Relaxed crystal structures

Al2O3 (Pbcn), relaxed in r2SCAN+rVV10:
{"group": "Pbcn", "cell": {"a": 7.008, "b": 4.791, "c": 4.931}, "sites": [["Al", "8d", 0.1094, 0.2478, 0.0312], ["O", "4c", 0, 0.9499, 0.25], ["O", "8d", 0.1541, 0.3929, 0.3979]]}

Cs3AlO3 (P21/c), relaxed in r2SCAN+rVV10:
{"group": "P2_1/c", "cell": {"a": 7.901, "b": 12.47, "c": 7.196, "beta": 115.59}, "sites": [["Cs", "4e", 0.0156, 0.1548, 0.4315], ["Cs", "4e", 0.2208, 0.0638, 0.01], ["Cs", "4e", 0.4342, 0.6941, 0.6317], ["Al", "4e", 0.3581, 0.5449, 0.0123], ["O", "4e", 0.173, 0.6055, 0.8017], ["O", "4e", 0.3342, 0.5565, 0.2416], ["O", "4e", 0.4115, 0.0908, 0.46]]}
